Relaxed structures from a DFT study of the Si vacancy at the threading edge (a-type) dislocation in SiC (P63mc)

They can include metastable forms and reference structures, such as a clean host or a free molecule. Learned potentials proposed many of the starting structures, and made any amorphous part.

The defect in the perfect supercell (C240Si239), relaxed in r2SCAN:
479
Lattice="15.3883 -15.992 0 15.3883 15.992 0 0 0 10.0766" pbc="T T T"
Si 13.851 -13.328 0.008
Si 12.313 -10.667 -0.001
Si 15.401 -10.683 0
Si 18.454 -10.683 0
Si 4.604 -2.642 -0.001
Si 6.131 0.001 -0.001
Si 27.723 0.001 -0.001
Si 4.614 2.664 0.008
Si 6.153 5.325 -0.001
Si 13.862 13.35 -0.001
Si 16.927 13.331 0.007
Si 16.927 -13.342 0.054
Si 0.012 0.009 0.053
Si 3.065 0.009 0.053
C 13.849 -13.326 1.89
C 16.927 -13.338 1.907
C 12.311 -10.663 1.887
C 15.389 -10.673 1.884
C 18.465 -10.673 1.885
C 7.691 -7.992 1.887
C 10.77 -7.996 1.887
C 13.85 -8.004 1.887
C 16.927 -8.005 1.888
C 20.004 -8.004 1.887
C 6.149 -5.324 1.886
C 9.229 -5.328 1.888
C 12.309 -5.334 1.888
C 15.388 -5.336 1.888
C 18.466 -5.336 1.888
C 21.545 -5.334 1.888
C 24.625 -5.328 1.887
C 4.607 -2.657 1.884
C 7.686 -2.661 1.887
C 10.767 -2.666 1.888
C 13.848 -2.668 1.888
C 16.927 -2.669 1.888
C 20.007 -2.668 1.888
C 23.087 -2.666 1.888
C 26.168 -2.661 1.887
C 0.01 0.008 1.906
C 3.067 0.008 1.906
C 6.144 0.006 1.884
C 9.225 0.001 1.887
C 12.307 -0.001 1.888
C 15.387 -0.002 1.888
C 18.467 -0.002 1.888
C 21.547 -0.001 1.887
C 24.629 0.001 1.887
C 27.71 0.006 1.884
C 4.617 2.666 1.89
C 7.692 2.666 1.887
C 10.77 2.666 1.887
C 13.848 2.665 1.887
C 16.927 2.664 1.888
C 20.006 2.665 1.887
C 23.084 2.666 1.887
C 26.162 2.666 1.887
C 6.155 5.329 1.887
C 9.234 5.332 1.887
C 12.311 5.332 1.887
C 15.388 5.331 1.887
C 18.466 5.331 1.887
C 21.543 5.332 1.887
C 24.62 5.332 1.887
C 7.696 7.996 1.887
C 10.775 8 1.887
C 13.851 7.999 1.887
C 16.927 7.998 1.887
C 20.003 7.999 1.887
C 12.317 10.668 1.886
C 15.39 10.665 1.887
C 18.464 10.665 1.887
C 13.859 13.335 1.884
C 16.927 13.329 1.889
Si 15.381 -14.209 2.538
Si 13.847 -11.551 2.523
Si 16.927 -11.548 2.529
Si 9.23 -8.883 2.518
Si 12.309 -8.886 2.519
Si 15.389 -8.893 2.52
Si 18.466 -8.893 2.52
Si 21.545 -8.886 2.519
Si 7.689 -6.215 2.518
Si 10.768 -6.219 2.519
Si 13.849 -6.225 2.519
Si 16.927 -6.226 2.519
Si 20.006 -6.225 2.519
Si 23.086 -6.219 2.519
Si 9.227 -3.551 2.519
Si 12.307 -3.556 2.519
Si 15.387 -3.558 2.519
Si 18.467 -3.558 2.519
Si 21.547 -3.556 2.519
Si 24.628 -3.551 2.519
Si 6.147 -3.547 2.519
Si 1.539 -0.895 2.537
Si 4.617 -0.887 2.527
Si 7.685 -0.884 2.52
Si 10.766 -0.888 2.518
Si 13.847 -0.89 2.518
Si 16.927 -0.891 2.519
Si 20.007 -0.89 2.518
Si 23.088 -0.888 2.518
Si 26.169 -0.884 2.52
Si 29.237 -0.887 2.527
Si 3.085 1.783 2.538
Si 6.154 1.78 2.522
Si 9.23 1.778 2.519
Si 12.309 1.776 2.518
Si 15.388 1.776 2.518
Si 18.466 1.775 2.518
Si 21.545 1.776 2.518
Si 24.624 1.778 2.519
Si 27.7 1.78 2.522
Si 4.619 4.441 2.523
Si 7.695 4.443 2.519
Si 10.772 4.443 2.518
Si 13.85 4.442 2.518
Si 16.927 4.442 2.518
Si 20.005 4.442 2.518
Si 23.082 4.443 2.518
Si 26.159 4.443 2.519
Si 9.236 7.109 2.518
Si 12.312 7.109 2.518
Si 15.389 7.109 2.518
Si 18.465 7.109 2.518
Si 21.542 7.109 2.518
Si 10.777 9.777 2.518
Si 13.852 9.776 2.519
Si 16.927 9.775 2.519
Si 20.002 9.776 2.519
Si 12.319 12.445 2.519
Si 15.391 12.44 2.522
Si 18.463 12.44 2.522
C 15.382 -14.21 4.405
C 13.848 -11.552 4.414
C 16.927 -11.561 4.409
C 9.23 -8.883 4.413
C 12.308 -8.886 4.414
C 15.388 -8.896 4.415
C 18.466 -8.896 4.415
C 21.546 -8.886 4.414
C 7.688 -6.215 4.414
C 10.767 -6.219 4.414
C 13.848 -6.225 4.414
C 16.927 -6.227 4.414
C 20.006 -6.226 4.414
C 23.087 -6.219 4.414
C 9.225 -3.55 4.414
C 12.307 -3.556 4.414
C 15.387 -3.559 4.414
C 18.467 -3.559 4.414
C 21.547 -3.556 4.414
C 24.629 -3.551 4.414
C 6.145 -3.546 4.415
C 1.539 -0.894 4.404
C 4.606 -0.881 4.409
C 7.683 -0.883 4.415
C 10.765 -0.888 4.414
C 13.846 -0.89 4.414
C 16.927 -0.891 4.414
C 20.008 -0.89 4.414
C 23.089 -0.888 4.414
C 26.171 -0.883 4.415
C 29.248 -0.881 4.409
C 3.084 1.782 4.405
C 6.153 1.779 4.414
C 9.23 1.778 4.413
C 12.309 1.776 4.413
C 15.388 1.775 4.413
C 18.466 1.775 4.413
C 21.545 1.776 4.413
C 24.624 1.778 4.413
C 27.701 1.779 4.414
C 4.617 4.44 4.414
C 7.695 4.443 4.413
C 10.772 4.443 4.413
C 13.85 4.442 4.413
C 16.927 4.442 4.413
C 20.005 4.442 4.413
C 23.082 4.443 4.413
C 26.16 4.443 4.413
C 9.236 7.109 4.413
C 12.313 7.109 4.413
C 15.389 7.108 4.413
C 18.465 7.108 4.413
C 21.541 7.109 4.413
C 10.778 9.777 4.414
C 13.853 9.775 4.413
C 16.927 9.775 4.413
C 20.002 9.775 4.413
C 12.321 12.446 4.415
C 15.391 12.441 4.413
C 18.463 12.441 4.413
Si 16.927 -13.363 5.046
Si 13.853 -13.328 5.037
Si 12.312 -10.663 5.037
Si 15.395 -10.679 5.038
Si 18.459 -10.679 5.038
Si 7.691 -7.992 5.037
Si 10.77 -7.996 5.037
Si 13.851 -8.005 5.038
Si 16.927 -8.007 5.038
Si 20.003 -8.005 5.038
Si 6.148 -5.323 5.037
Si 9.228 -5.328 5.037
Si 12.309 -5.334 5.037
Si 15.388 -5.337 5.037
Si 18.466 -5.337 5.037
Si 21.545 -5.334 5.037
Si 24.626 -5.328 5.037
Si 7.684 -2.66 5.037
Si 10.766 -2.665 5.037
Si 13.847 -2.668 5.037
Si 16.927 -2.67 5.037
Si 20.007 -2.668 5.037
Si 23.088 -2.665 5.037
Si 26.17 -2.66 5.037
Si 4.604 -2.649 5.037
Si 0.032 0.02 5.045
Si 3.045 0.02 5.045
Si 6.136 0.004 5.037
Si 9.223 0.002 5.037
Si 12.306 -0.001 5.037
Si 15.387 -0.002 5.037
Si 18.467 -0.002 5.037
Si 21.548 -0.001 5.037
Si 24.631 0.002 5.037
Si 27.718 0.004 5.037
Si 4.612 2.664 5.037
Si 7.691 2.666 5.037
Si 10.77 2.666 5.037
Si 13.848 2.665 5.037
Si 16.927 2.664 5.037
Si 20.006 2.665 5.037
Si 23.084 2.666 5.037
Si 26.163 2.666 5.037
Si 6.154 5.329 5.037
Si 9.233 5.332 5.037
Si 12.311 5.332 5.037
Si 15.388 5.331 5.037
Si 18.466 5.331 5.037
Si 21.543 5.332 5.037
Si 24.621 5.332 5.037
Si 7.696 7.996 5.037
Si 10.775 8 5.037
Si 13.851 7.999 5.037
Si 16.927 7.998 5.037
Si 20.003 7.999 5.037
Si 12.318 10.669 5.037
Si 15.39 10.666 5.037
Si 18.464 10.666 5.037
Si 13.862 13.343 5.037
Si 16.927 13.333 5.037
C 16.927 -13.519 6.917
C 13.858 -13.331 6.926
C 12.314 -10.668 6.926
C 15.407 -10.711 6.927
C 18.447 -10.711 6.927
C 7.689 -7.989 6.926
C 10.771 -7.998 6.926
C 13.856 -8.015 6.927
C 16.927 -8.014 6.927
C 19.998 -8.016 6.927
C 6.142 -5.313 6.927
C 9.227 -5.327 6.926
C 12.31 -5.337 6.926
C 15.388 -5.34 6.927
C 18.466 -5.34 6.927
C 21.544 -5.338 6.926
C 24.627 -5.327 6.926
C 7.678 -2.656 6.927
C 10.765 -2.666 6.926
C 13.847 -2.669 6.926
C 16.927 -2.67 6.926
C 20.008 -2.669 6.926
C 23.089 -2.666 6.926
C 26.176 -2.657 6.927
C 4.583 -2.623 6.927
C 6.103 0.009 6.927
C 9.212 0.002 6.927
C 12.302 -0.001 6.926
C 15.386 -0.002 6.926
C 18.468 -0.002 6.926
C 21.552 -0.001 6.926
C 24.642 0.002 6.927
C 27.751 0.009 6.927
C 0.166 0.097 6.917
C 2.911 0.097 6.917
C 4.607 2.661 6.926
C 7.686 2.666 6.926
C 10.767 2.666 6.926
C 13.848 2.665 6.926
C 16.927 2.665 6.926
C 20.007 2.665 6.926
C 23.087 2.666 6.926
C 26.169 2.666 6.926
C 6.152 5.324 6.926
C 9.232 5.332 6.926
C 12.31 5.332 6.926
C 15.388 5.332 6.926
C 18.466 5.332 6.926
C 21.544 5.332 6.926
C 24.622 5.332 6.926
C 7.695 7.994 6.926
C 10.776 8.002 6.926
C 13.852 8.001 6.926
C 16.927 8.001 6.926
C 20.002 8.001 6.926
C 12.324 10.679 6.927
C 15.393 10.671 6.925
C 18.461 10.671 6.925
C 16.927 13.339 6.925
C 13.883 13.369 6.927
C 1.539 0.889 7.03
Si 15.432 -12.516 7.548
Si 18.422 -12.516 7.548
Si 3.032 -1.699 7.547
Si 4.527 0.89 7.547
Si 29.327 0.89 7.547
Si 15.434 14.293 7.547
Si 12.323 -12.445 7.556
Si 10.775 -9.776 7.556
Si 13.863 -9.803 7.553
Si 16.927 -9.801 7.554
Si 19.991 -9.803 7.553
Si 9.231 -7.105 7.556
Si 12.315 -7.118 7.556
Si 15.391 -7.12 7.556
Si 18.463 -7.12 7.556
Si 21.54 -7.118 7.556
Si 4.598 -4.414 7.552
Si 7.686 -4.434 7.556
Si 10.769 -4.444 7.556
Si 13.849 -4.448 7.557
Si 16.927 -4.449 7.557
Si 20.005 -4.448 7.557
Si 23.085 -4.444 7.556
Si 26.168 -4.434 7.556
Si 6.131 -1.762 7.553
Si 9.222 -1.775 7.556
Si 12.306 -1.779 7.557
Si 15.387 -1.78 7.557
Si 18.467 -1.78 7.557
Si 21.548 -1.779 7.557
Si 24.633 -1.775 7.556
Si 27.723 -1.762 7.553
Si 7.662 0.891 7.553
Si 10.759 0.888 7.556
Si 13.845 0.887 7.557
Si 16.927 0.887 7.557
Si 20.009 0.887 7.557
Si 23.095 0.888 7.556
Si 26.192 0.891 7.552
Si 6.142 3.547 7.556
Si 9.227 3.553 7.556
Si 12.308 3.554 7.556
Si 15.387 3.554 7.557
Si 18.467 3.554 7.556
Si 21.546 3.554 7.556
Si 24.627 3.553 7.556
Si 7.691 6.216 7.556
Si 10.772 6.223 7.556
Si 13.85 6.223 7.556
Si 16.927 6.222 7.556
Si 20.005 6.223 7.556
Si 23.082 6.223 7.556
Si 9.235 8.887 7.556
Si 12.317 8.896 7.556
Si 15.39 8.893 7.556
Si 18.464 8.893 7.556
Si 21.537 8.896 7.556
Si 13.868 11.578 7.552
Si 16.927 11.567 7.555
C 13.861 -9.795 9.449
C 16.927 -9.79 9.45
C 19.994 -9.795 9.449
C 4.603 -4.42 9.449
C 6.142 -1.768 9.449
C 27.713 -1.768 9.449
C 7.67 0.89 9.449
C 26.184 0.89 9.449
C 13.863 11.572 9.449
C 15.405 -12.493 9.451
C 18.449 -12.493 9.451
C 12.319 -12.443 9.452
C 10.775 -9.775 9.451
C 9.232 -7.106 9.451
C 12.315 -7.117 9.451
C 15.39 -7.117 9.451
C 18.464 -7.117 9.451
C 21.539 -7.117 9.451
C 7.689 -4.436 9.451
C 10.77 -4.444 9.452
C 13.849 -4.447 9.452
C 16.927 -4.448 9.452
C 20.005 -4.447 9.452
C 23.084 -4.444 9.452
C 26.166 -4.436 9.451
C 9.225 -1.776 9.451
C 12.307 -1.779 9.452
C 15.387 -1.78 9.452
C 18.467 -1.78 9.452
C 21.547 -1.779 9.452
C 24.629 -1.776 9.451
C 3.039 -1.734 9.45
C 4.562 0.902 9.451
C 10.761 0.888 9.451
C 13.845 0.887 9.452
C 16.927 0.887 9.452
C 20.009 0.887 9.452
C 23.093 0.888 9.451
C 29.292 0.902 9.45
C 6.147 3.549 9.452
C 9.228 3.553 9.451
C 12.308 3.554 9.451
C 15.387 3.554 9.451
C 18.467 3.554 9.451
C 21.546 3.554 9.451
C 24.626 3.553 9.451
C 7.691 6.217 9.451
C 10.772 6.223 9.451
C 13.849 6.223 9.451
C 16.927 6.222 9.451
C 20.005 6.223 9.451
C 23.082 6.223 9.451
C 9.234 8.886 9.451
C 12.315 8.895 9.451
C 15.389 8.892 9.451
C 18.465 8.892 9.451
C 21.539 8.895 9.451
C 16.927 11.562 9.451
C 15.427 14.259 9.45
Si 7.691 -7.991 10.075
Si 10.772 -7.998 10.075
Si 13.855 -8.009 10.074
Si 16.927 -8.008 10.075
Si 19.999 -8.009 10.074
Si 6.147 -5.318 10.074
Si 9.229 -5.328 10.075
Si 12.311 -5.336 10.075
Si 15.388 -5.338 10.075
Si 18.466 -5.338 10.075
Si 21.543 -5.336 10.075
Si 24.625 -5.328 10.075
Si 7.685 -2.66 10.075
Si 10.767 -2.666 10.075
Si 13.847 -2.669 10.075
Si 16.927 -2.669 10.075
Si 20.007 -2.669 10.075
Si 23.087 -2.666 10.075
Si 26.169 -2.66 10.075
Si 9.219 0 10.074
Si 12.304 -0.001 10.075
Si 15.386 -0.002 10.075
Si 18.468 -0.002 10.075
Si 21.55 -0.001 10.075
Si 24.635 0 10.074
Si 7.688 2.666 10.075
Si 10.768 2.666 10.075
Si 13.848 2.665 10.075
Si 16.927 2.665 10.075
Si 20.007 2.665 10.075
Si 23.086 2.666 10.075
Si 26.167 2.666 10.075
Si 9.232 5.332 10.075
Si 12.31 5.332 10.075
Si 15.388 5.332 10.075
Si 18.466 5.332 10.075
Si 21.544 5.332 10.075
Si 24.622 5.332 10.075
Si 7.694 7.994 10.075
Si 10.775 8.001 10.075
Si 13.851 8.001 10.075
Si 16.927 8.001 10.075
Si 20.003 8.001 10.075
Si 12.319 10.674 10.074
Si 15.392 10.669 10.075
Si 18.463 10.669 10.075

The defect in the perfect supercell (C240Si239, charge -1, net moment 1 μB), relaxed in r2SCAN:
479
Lattice="15.3883 -15.992 0 15.3883 15.992 0 0 0 10.0766" pbc="T T T"
Si 13.856 -13.317 0.044
Si 12.321 -10.657 0.007
Si 15.376 -10.646 0.009
Si 7.697 -7.999 0.003
Si 10.774 -7.993 0.002
Si 6.155 -5.336 0.002
Si 9.23 -5.329 0
Si 24.621 -5.332 -0.001
Si 4.614 -2.675 0.004
Si 23.089 -2.666 0.003
Si 26.169 -2.664 0.01
Si 18.47 0 -0.001
Si 21.555 0 0.003
Si 24.639 0 0.01
Si 27.721 0.004 0.022
Si 16.927 2.663 -0.001
Si 20.012 2.663 0.003
Si 23.096 2.664 0.007
Si 26.178 2.666 0.015
Si 15.385 5.326 -0.001
Si 18.468 5.326 0.002
Si 21.55 5.327 0.004
Si 24.631 5.33 0.007
Si 13.845 7.99 0.001
Si 16.926 7.989 0.003
Si 20.007 7.989 0.003
Si 12.31 10.657 0.005
Si 15.388 10.652 0.007
Si 18.466 10.652 0.004
Si 13.854 13.32 0.019
Si 16.929 13.312 0.012
C 16.936 -13.356 1.829
C 18.46 -10.666 1.839
C 3.063 -0.015 1.847
C 4.608 2.666 1.843
C 13.868 -13.331 1.932
C 12.318 -10.658 1.897
C 15.383 -10.645 1.885
C 7.697 -7.998 1.892
C 10.773 -7.993 1.891
C 13.848 -7.986 1.887
C 16.923 -7.988 1.872
C 20.001 -7.996 1.866
C 23.078 -7.996 1.878
C 6.154 -5.335 1.891
C 9.23 -5.329 1.89
C 12.307 -5.323 1.887
C 15.386 -5.322 1.882
C 18.466 -5.325 1.879
C 21.544 -5.329 1.882
C 24.623 -5.329 1.889
C 4.613 -2.67 1.895
C 7.687 -2.665 1.888
C 10.765 -2.661 1.886
C 13.845 -2.659 1.885
C 16.927 -2.66 1.885
C 20.009 -2.662 1.887
C 23.09 -2.664 1.892
C 26.169 -2.663 1.9
C 0.024 0.007 1.893
C 6.139 -0.003 1.884
C 9.22 0.002 1.883
C 12.302 0.003 1.885
C 15.386 0.003 1.886
C 18.47 0.002 1.889
C 21.554 0.001 1.893
C 24.638 0.001 1.901
C 27.721 0.002 1.915
C 7.682 2.666 1.871
C 10.762 2.666 1.881
C 13.845 2.665 1.886
C 16.928 2.664 1.889
C 20.012 2.664 1.892
C 23.096 2.664 1.897
C 26.179 2.664 1.907
C 6.145 5.33 1.866
C 9.224 5.331 1.878
C 12.304 5.329 1.885
C 15.386 5.327 1.889
C 18.468 5.326 1.891
C 21.55 5.327 1.893
C 24.629 5.33 1.896
C 10.768 7.996 1.886
C 13.847 7.992 1.89
C 16.927 7.989 1.892
C 20.007 7.99 1.892
C 12.313 10.662 1.895
C 15.389 10.654 1.895
C 18.466 10.652 1.893
C 13.858 13.33 1.91
C 16.929 13.314 1.898
Si 16.926 -11.557 2.469
Si 13.862 -11.546 2.533
Si 9.238 -8.885 2.524
Si 12.316 -8.881 2.523
Si 15.391 -8.877 2.518
Si 18.459 -8.89 2.488
Si 21.534 -8.888 2.502
Si 7.694 -6.22 2.522
Si 10.771 -6.216 2.521
Si 13.848 -6.212 2.517
Si 16.926 -6.215 2.509
Si 20.003 -6.222 2.507
Si 23.081 -6.22 2.514
Si 6.151 -3.555 2.522
Si 9.226 -3.551 2.519
Si 18.468 -3.551 2.515
Si 21.548 -3.553 2.518
Si 24.629 -3.552 2.525
Si 12.305 -3.547 2.517
Si 15.386 -3.548 2.515
Si 1.546 -0.893 2.52
Si 4.595 -0.885 2.52
Si 7.678 -0.885 2.517
Si 10.759 -0.883 2.516
Si 13.843 -0.884 2.516
Si 16.928 -0.885 2.517
Si 20.012 -0.886 2.52
Si 23.097 -0.887 2.526
Si 26.182 -0.884 2.537
Si 29.27 -0.876 2.547
Si 3.084 1.762 2.472
Si 6.136 1.781 2.5
Si 9.217 1.781 2.51
Si 12.301 1.78 2.515
Si 15.385 1.779 2.518
Si 18.47 1.777 2.521
Si 21.555 1.777 2.525
Si 24.641 1.779 2.532
Si 4.599 4.435 2.488
Si 7.679 4.442 2.504
Si 10.761 4.442 2.512
Si 13.843 4.441 2.517
Si 16.927 4.44 2.52
Si 20.01 4.44 2.523
Si 23.092 4.441 2.526
Si 26.173 4.443 2.53
Si 9.225 7.106 2.512
Si 12.305 7.105 2.518
Si 15.386 7.104 2.521
Si 18.467 7.103 2.522
Si 21.548 7.104 2.523
Si 10.772 9.773 2.521
Si 13.849 9.769 2.524
Si 16.927 9.767 2.524
Si 20.006 9.767 2.523
Si 12.319 12.441 2.532
Si 15.392 12.432 2.531
Si 18.467 12.43 2.526
Si 15.432 -14.207 2.552
Si 27.726 1.78 2.554
C 16.929 -11.513 4.346
C 3.125 1.74 4.334
C 13.863 -11.542 4.425
C 9.237 -8.885 4.419
C 12.314 -8.88 4.418
C 15.387 -8.866 4.409
C 18.465 -8.865 4.38
C 21.537 -8.883 4.397
C 7.693 -6.221 4.417
C 10.77 -6.215 4.415
C 13.847 -6.206 4.411
C 16.926 -6.204 4.403
C 20.006 -6.212 4.403
C 23.084 -6.217 4.409
C 6.15 -3.556 4.416
C 9.226 -3.551 4.414
C 12.305 -3.545 4.412
C 15.386 -3.542 4.41
C 18.469 -3.545 4.41
C 21.551 -3.548 4.413
C 24.633 -3.549 4.42
C 1.549 -0.903 4.413
C 4.588 -0.888 4.435
C 7.677 -0.887 4.413
C 10.76 -0.883 4.411
C 13.844 -0.881 4.412
C 16.929 -0.881 4.412
C 20.014 -0.883 4.416
C 23.101 -0.883 4.422
C 26.192 -0.88 4.434
C 6.155 1.777 4.394
C 9.224 1.78 4.406
C 12.303 1.781 4.41
C 15.387 1.78 4.413
C 18.471 1.78 4.416
C 21.557 1.779 4.42
C 24.647 1.781 4.428
C 27.745 1.787 4.449
C 4.602 4.439 4.386
C 7.683 4.443 4.399
C 10.763 4.443 4.407
C 13.845 4.442 4.412
C 16.927 4.441 4.415
C 20.01 4.441 4.418
C 23.092 4.441 4.421
C 26.173 4.444 4.425
C 9.229 7.109 4.407
C 12.307 7.106 4.412
C 15.386 7.104 4.416
C 18.467 7.103 4.417
C 21.547 7.104 4.418
C 10.775 9.775 4.415
C 13.85 9.769 4.418
C 16.927 9.765 4.419
C 20.006 9.766 4.418
C 12.325 12.445 4.426
C 15.393 12.43 4.423
C 18.466 12.426 4.419
C 15.485 -14.181 4.484
C 29.292 -0.864 4.46
Si 12.327 -10.659 5.048
Si 15.402 -10.65 5.03
Si 18.45 -10.646 4.999
Si 7.698 -7.998 5.042
Si 10.776 -7.994 5.041
Si 13.852 -7.985 5.038
Si 16.928 -7.984 5.024
Si 19.997 -7.994 5.02
Si 23.074 -7.999 5.028
Si 6.154 -5.332 5.04
Si 9.231 -5.328 5.039
Si 12.308 -5.322 5.037
Si 15.387 -5.321 5.032
Si 18.467 -5.324 5.029
Si 21.544 -5.329 5.032
Si 24.623 -5.329 5.038
Si 4.609 -2.666 5.042
Si 7.684 -2.662 5.038
Si 10.764 -2.659 5.036
Si 13.845 -2.658 5.035
Si 16.928 -2.659 5.034
Si 20.011 -2.661 5.036
Si 23.093 -2.662 5.042
Si 26.176 -2.659 5.05
Si 6.13 0.007 5.035
Si 9.215 0.005 5.033
Si 12.3 0.005 5.034
Si 15.386 0.004 5.036
Si 18.471 0.003 5.038
Si 21.558 0.002 5.042
Si 4.606 2.653 5.021
Si 7.677 2.665 5.027
Si 10.759 2.666 5.032
Si 13.843 2.666 5.035
Si 16.928 2.665 5.038
Si 20.014 2.665 5.041
Si 23.102 2.665 5.046
Si 6.134 5.325 5.017
Si 9.218 5.329 5.028
Si 12.302 5.329 5.034
Si 15.385 5.328 5.038
Si 18.468 5.327 5.04
Si 21.552 5.328 5.042
Si 24.634 5.329 5.045
Si 10.766 7.995 5.035
Si 13.846 7.992 5.039
Si 16.926 7.99 5.041
Si 20.007 7.991 5.041
Si 12.315 10.664 5.043
Si 15.389 10.655 5.045
Si 18.466 10.653 5.043
Si 16.931 13.318 5.044
Si 13.923 -13.312 5.076
Si 17.113 -13.255 5.08
Si 0.08 0.035 5.103
Si 3.039 0.018 5.065
Si 24.648 0.004 5.05
Si 27.744 0.013 5.067
Si 26.196 2.669 5.056
Si 13.87 13.337 5.054
C 12.319 -10.659 6.935
C 18.402 -10.657 6.871
C 15.373 -10.606 6.914
C 7.696 -7.999 6.93
C 10.772 -7.994 6.93
C 13.839 -7.971 6.924
C 16.92 -7.966 6.912
C 19.988 -8.006 6.91
C 23.073 -8.001 6.917
C 6.152 -5.334 6.929
C 9.228 -5.328 6.928
C 12.303 -5.317 6.925
C 15.383 -5.314 6.921
C 18.467 -5.32 6.918
C 21.543 -5.332 6.921
C 24.624 -5.33 6.927
C 4.603 -2.67 6.927
C 7.68 -2.662 6.927
C 10.76 -2.657 6.925
C 13.843 -2.655 6.924
C 16.928 -2.657 6.923
C 20.012 -2.66 6.925
C 23.094 -2.663 6.931
C 26.179 -2.658 6.939
C 6.09 -0.001 6.923
C 9.203 0.004 6.922
C 12.296 0.005 6.923
C 15.385 0.004 6.925
C 18.472 0.003 6.927
C 21.561 0.003 6.931
C 24.657 0.004 6.939
C 4.525 2.652 6.898
C 7.653 2.665 6.915
C 10.753 2.666 6.921
C 13.841 2.666 6.924
C 16.928 2.665 6.927
C 20.015 2.664 6.93
C 23.105 2.665 6.935
C 26.205 2.669 6.944
C 6.125 5.32 6.903
C 9.215 5.328 6.917
C 12.3 5.328 6.923
C 15.384 5.327 6.927
C 18.468 5.326 6.929
C 21.551 5.326 6.931
C 24.631 5.329 6.934
C 10.766 7.993 6.924
C 13.845 7.989 6.928
C 16.926 7.987 6.93
C 20.007 7.988 6.93
C 15.387 10.649 6.933
C 18.466 10.647 6.931
C 12.314 10.66 6.932
C 13.866 13.327 6.941
C 16.926 13.297 6.932
C 13.959 -13.306 6.961
C 0.19 0.026 7.033
C 2.893 0.026 7.01
C 27.777 0.013 6.954
Si 18.12 -12.508 7.325
Si 19.958 -9.807 7.527
Si 16.909 -9.749 7.531
Si 15.383 -7.092 7.549
Si 18.46 -7.102 7.543
Si 21.53 -7.118 7.545
Si 7.646 0.891 7.548
Si 6.072 3.539 7.533
Si 9.2 3.55 7.547
Si 7.666 6.208 7.543
Si 12.378 -12.436 7.578
Si 10.782 -9.774 7.564
Si 13.848 -9.752 7.553
Si 9.234 -7.107 7.56
Si 12.307 -7.095 7.557
Si 4.611 -4.447 7.562
Si 7.688 -4.44 7.559
Si 10.765 -4.434 7.557
Si 13.844 -4.432 7.554
Si 16.927 -4.436 7.551
Si 20.006 -4.44 7.552
Si 23.084 -4.444 7.557
Si 26.165 -4.44 7.563
Si 3.055 -1.794 7.567
Si 6.133 -1.773 7.556
Si 9.216 -1.771 7.555
Si 12.301 -1.771 7.555
Si 15.386 -1.773 7.554
Si 18.47 -1.774 7.556
Si 21.553 -1.775 7.56
Si 24.638 -1.774 7.566
Si 27.727 -1.768 7.575
Si 4.522 0.908 7.557
Si 10.748 0.891 7.552
Si 13.84 0.89 7.555
Si 16.928 0.888 7.557
Si 20.016 0.888 7.56
Si 23.108 0.889 7.565
Si 26.212 0.893 7.575
Si 29.348 0.916 7.6
Si 18.471 3.55 7.56
Si 12.295 3.551 7.553
Si 15.384 3.55 7.557
Si 21.559 3.55 7.563
Si 24.652 3.552 7.568
Si 10.756 6.214 7.552
Si 13.841 6.213 7.557
Si 16.926 6.212 7.56
Si 20.01 6.213 7.561
Si 23.091 6.215 7.563
Si 9.224 8.88 7.553
Si 12.306 8.881 7.559
Si 15.385 8.875 7.561
Si 18.467 8.874 7.562
Si 21.544 8.881 7.561
Si 13.855 11.548 7.567
Si 16.927 11.532 7.564
Si 15.415 14.2 7.585
Si 15.525 -12.359 7.651
C 1.542 0.459 7.707
C 1.534 0.796 9.25
C 18.42 -12.465 9.357
C 13.843 -9.757 9.448
C 16.912 -9.765 9.429
C 19.985 -9.783 9.421
C 15.383 -7.097 9.444
C 18.461 -7.102 9.439
C 21.536 -7.111 9.44
C 13.845 -4.435 9.449
C 16.926 -4.436 9.446
C 20.006 -4.439 9.447
C 9.223 -1.775 9.45
C 12.304 -1.773 9.45
C 15.386 -1.774 9.45
C 4.599 0.88 9.442
C 7.674 0.886 9.444
C 10.759 0.889 9.447
C 13.843 0.888 9.45
C 6.129 3.55 9.426
C 9.215 3.551 9.442
C 12.301 3.551 9.448
C 7.679 6.215 9.438
C 10.762 6.215 9.447
C 9.228 8.883 9.448
C 12.321 -12.437 9.473
C 15.351 -12.414 9.52
C 10.775 -9.771 9.459
C 9.232 -7.107 9.455
C 12.306 -7.098 9.452
C 4.616 -4.453 9.457
C 7.69 -4.443 9.454
C 10.766 -4.437 9.452
C 23.083 -4.443 9.452
C 26.162 -4.442 9.458
C 3.077 -1.809 9.451
C 6.145 -1.781 9.451
C 18.469 -1.775 9.451
C 21.55 -1.776 9.454
C 24.63 -1.777 9.461
C 27.71 -1.776 9.47
C 16.928 0.888 9.452
C 20.012 0.887 9.455
C 23.096 0.887 9.46
C 26.18 0.887 9.47
C 29.256 0.896 9.485
C 15.385 3.55 9.452
C 18.47 3.549 9.455
C 21.553 3.549 9.458
C 24.634 3.551 9.464
C 13.844 6.213 9.452
C 16.927 6.211 9.454
C 20.008 6.212 9.456
C 23.088 6.215 9.458
C 12.307 8.88 9.454
C 15.386 8.875 9.456
C 18.466 8.874 9.456
C 21.545 8.878 9.456
C 13.849 11.542 9.463
C 16.926 11.534 9.459
C 15.388 14.19 9.472
Si 16.914 -13.352 9.981
Si 18.441 -10.698 10.014
Si 3.067 -0.024 10.037
Si 4.568 2.671 10.022
Si 13.848 -7.987 10.073
Si 16.922 -7.997 10.06
Si 19.993 -8.008 10.054
Si 23.072 -8.001 10.065
Si 12.306 -5.324 10.075
Si 15.386 -5.325 10.07
Si 18.465 -5.331 10.067
Si 21.541 -5.335 10.069
Si 7.684 -2.664 10.075
Si 10.763 -2.66 10.074
Si 13.844 -2.661 10.073
Si 16.927 -2.663 10.072
Si 20.009 -2.665 10.074
Si 0.013 -0.015 10.069
Si 6.133 0.001 10.069
Si 9.214 0.003 10.07
Si 12.3 0.003 10.072
Si 15.385 0.001 10.074
Si 7.665 2.667 10.058
Si 10.755 2.666 10.068
Si 13.841 2.664 10.073
Si 6.131 5.323 10.051
Si 9.216 5.328 10.065
Si 12.301 5.327 10.072
Si 10.764 7.992 10.073
